Relaxed structures: MgSc3Ir2

In MgSc3Ir2, one Mg atom in 4 was replaced by Ca or Cd. All runs used one cell of 24 atoms, in which the atoms and the lattice relaxed.

MgSc3Ir2 (P4/mmm), relaxed in r2SCAN:
{"group": "P4/mmm", "cell": {"a": 3.128, "c": 11.848}, "sites": [["Ir", "2h", 0.5, 0.5, 0.1454], ["Mg", "1d", 0.5, 0.5, 0.5], ["Sc", "1a", 0, 0, 0], ["Sc", "2g", 0, 0, 0.2823]]}

MgSc3Ir2 (P4/mmm), relaxed in PBEsol:
{"group": "P4/mmm", "cell": {"a": 3.112, "c": 11.644}, "sites": [["Ir", "2h", 0.5, 0.5, 0.1465], ["Mg", "1d", 0.5, 0.5, 0.5], ["Sc", "1a", 0, 0, 0], ["Sc", "2g", 0, 0, 0.2847]]}

MgSc3Ir2 (P4/mmm), relaxed in r2SCAN+SOC:
{"group": "P4/mmm", "cell": {"a": 3.122, "c": 11.914}, "sites": [["Ir", "2h", 0.5, 0.5, 0.1448], ["Mg", "1d", 0.5, 0.5, 0.5], ["Sc", "1a", 0, 0, 0], ["Sc", "2g", 0, 0, 0.2814]]}

MgSc3Ir2 (P4/mmm), relaxed in HSE06:
{"group": "P4/mmm", "cell": {"a": 3.116, "c": 11.994}, "sites": [["Ir", "2h", 0.5, 0.5, 0.1437], ["Mg", "1d", 0.5, 0.5, 0.5], ["Sc", "1a", 0, 0, 0], ["Sc", "2g", 0, 0, 0.279]]}

MgSc3Ir2 (P4/mmm), relaxed in HSEsol:
{"group": "P4/mmm", "cell": {"a": 3.09, "c": 11.915}, "sites": [["Ir", "2h", 0.5, 0.5, 0.1434], ["Mg", "1d", 0.5, 0.5, 0.5], ["Sc", "1a", 0, 0, 0], ["Sc", "2g", 0, 0, 0.279]]}

Ca substituting for Mg in MgSc3Ir2 (P4/mmm), 1 in 4, relaxed in r2SCAN (doubtful):
{"group": "I4/mmm", "cell": {"a": 6.286, "c": 24.308}, "sites": [["Ca", "2b", 0, 0, 0.5], ["Ir", "4e", 0, 0, 0.1799], ["Ir", "4e", 0, 0, 0.3218], ["Ir", "8g", 0, 0.5, 0.1796], ["Mg", "2a", 0, 0, 0], ["Mg", "4c", 0, 0.5, 0], ["Sc", "8f", 0.25, 0.25, 0.25], ["Sc", "16m", 0.2475, 0.2475, 0.1134]]}

Ca substituting for Mg in MgSc3Ir2 (P4/mmm), 1 in 4, relaxed in PBEsol:
{"group": "I4/mmm", "cell": {"a": 6.234, "c": 24.054}, "sites": [["Ca", "2b", 0, 0, 0.5], ["Ir", "4e", 0, 0, 0.1797], ["Ir", "4e", 0, 0, 0.322], ["Ir", "8g", 0, 0.5, 0.1793], ["Mg", "2a", 0, 0, 0], ["Mg", "4c", 0, 0.5, 0], ["Sc", "8f", 0.25, 0.25, 0.25], ["Sc", "16m", 0.2477, 0.2477, 0.1126]]}

Ca substituting for Mg in MgSc3Ir2 (P4/mmm), 1 in 4, relaxed in r2SCAN+SOC:
{"group": "I4/mmm", "cell": {"a": 6.279, "c": 24.359}, "sites": [["Ca", "2b", 0, 0, 0.5], ["Ir", "4e", 0, 0, 0.1801], ["Ir", "4e", 0, 0, 0.3216], ["Ir", "8g", 0, 0.5, 0.1798], ["Mg", "2a", 0, 0, 0], ["Mg", "4c", 0, 0.5, 0], ["Sc", "8f", 0.25, 0.25, 0.25], ["Sc", "16m", 0.2475, 0.2475, 0.1134]]}

Ca substituting for Mg in MgSc3Ir2 (P4/mmm), 1 in 4, relaxed in HSE06:
{"group": "I4/mmm", "cell": {"a": 6.263, "c": 24.474}, "sites": [["Ca", "2b", 0, 0, 0.5], ["Ir", "4e", 0, 0, 0.1804], ["Ir", "4e", 0, 0, 0.3211], ["Ir", "8g", 0, 0.5, 0.18], ["Mg", "2a", 0, 0, 0], ["Mg", "4c", 0, 0.5, 0], ["Sc", "8f", 0.25, 0.25, 0.25], ["Sc", "16m", 0.2477, 0.2477, 0.114]]}

Ca substituting for Mg in MgSc3Ir2 (P4/mmm), 1 in 4, relaxed in HSEsol:
{"group": "I4/mmm", "cell": {"a": 6.211, "c": 24.297}, "sites": [["Ca", "2b", 0, 0, 0.5], ["Ir", "4e", 0, 0, 0.1805], ["Ir", "4e", 0, 0, 0.321], ["Ir", "8g", 0, 0.5, 0.1801], ["Mg", "2a", 0, 0, 0], ["Mg", "4c", 0, 0.5, 0], ["Sc", "8f", 0.25, 0.25, 0.25], ["Sc", "16m", 0.2477, 0.2477, 0.1139]]}

Cd substituting for Mg in MgSc3Ir2 (P4/mmm), 1 in 4, relaxed in r2SCAN (doubtful):
{"group": "I4/mmm", "cell": {"a": 6.271, "c": 23.228}, "sites": [["Cd", "2b", 0, 0, 0.5], ["Ir", "4e", 0, 0, 0.1757], ["Ir", "4e", 0, 0, 0.3233], ["Ir", "8g", 0, 0.5, 0.1759], ["Mg", "2a", 0, 0, 0], ["Mg", "4c", 0, 0.5, 0], ["Sc", "8f", 0.25, 0.25, 0.25], ["Sc", "16m", 0.2488, 0.2488, 0.3936]]}

Cd substituting for Mg in MgSc3Ir2 (P4/mmm), 1 in 4, relaxed in PBEsol:
{"group": "I4/mmm", "cell": {"a": 6.227, "c": 22.951}, "sites": [["Cd", "2b", 0, 0, 0.5], ["Ir", "4e", 0, 0, 0.1754], ["Ir", "4e", 0, 0, 0.3236], ["Ir", "8g", 0, 0.5, 0.1756], ["Mg", "2a", 0, 0, 0], ["Mg", "4c", 0, 0.5, 0], ["Sc", "8f", 0.25, 0.25, 0.25], ["Sc", "16m", 0.2487, 0.2487, 0.3944]]}

Cd substituting for Mg in MgSc3Ir2 (P4/mmm), 1 in 4, relaxed in r2SCAN+SOC:
{"group": "I4/mmm", "cell": {"a": 6.262, "c": 23.298}, "sites": [["Cd", "2b", 0, 0, 0.5], ["Ir", "4e", 0, 0, 0.1759], ["Ir", "4e", 0, 0, 0.3231], ["Ir", "8g", 0, 0.5, 0.176], ["Mg", "2a", 0, 0, 0], ["Mg", "4c", 0, 0.5, 0], ["Sc", "8f", 0.25, 0.25, 0.25], ["Sc", "16m", 0.2487, 0.2487, 0.3935]]}

Cd substituting for Mg in MgSc3Ir2 (P4/mmm), 1 in 4, relaxed in HSE06:
{"group": "I4/mmm", "cell": {"a": 6.247, "c": 23.455}, "sites": [["Cd", "2b", 0, 0, 0.5], ["Ir", "4e", 0, 0, 0.1763], ["Ir", "4e", 0, 0, 0.3227], ["Ir", "8g", 0, 0.5, 0.1766], ["Mg", "2a", 0, 0, 0], ["Mg", "4c", 0, 0.5, 0], ["Sc", "8f", 0.25, 0.25, 0.25], ["Sc", "16m", 0.2487, 0.2487, 0.3925]]}

Cd substituting for Mg in MgSc3Ir2 (P4/mmm), 1 in 4, relaxed in HSEsol:
{"group": "I4/mmm", "cell": {"a": 6.198, "c": 23.227}, "sites": [["Cd", "2b", 0, 0, 0.5], ["Ir", "4e", 0, 0, 0.1761], ["Ir", "4e", 0, 0, 0.3227], ["Ir", "8g", 0, 0.5, 0.1765], ["Mg", "2a", 0, 0, 0], ["Mg", "4c", 0, 0.5, 0], ["Sc", "8f", 0.25, 0.25, 0.25], ["Sc", "16m", 0.2484, 0.2484, 0.3928]]}
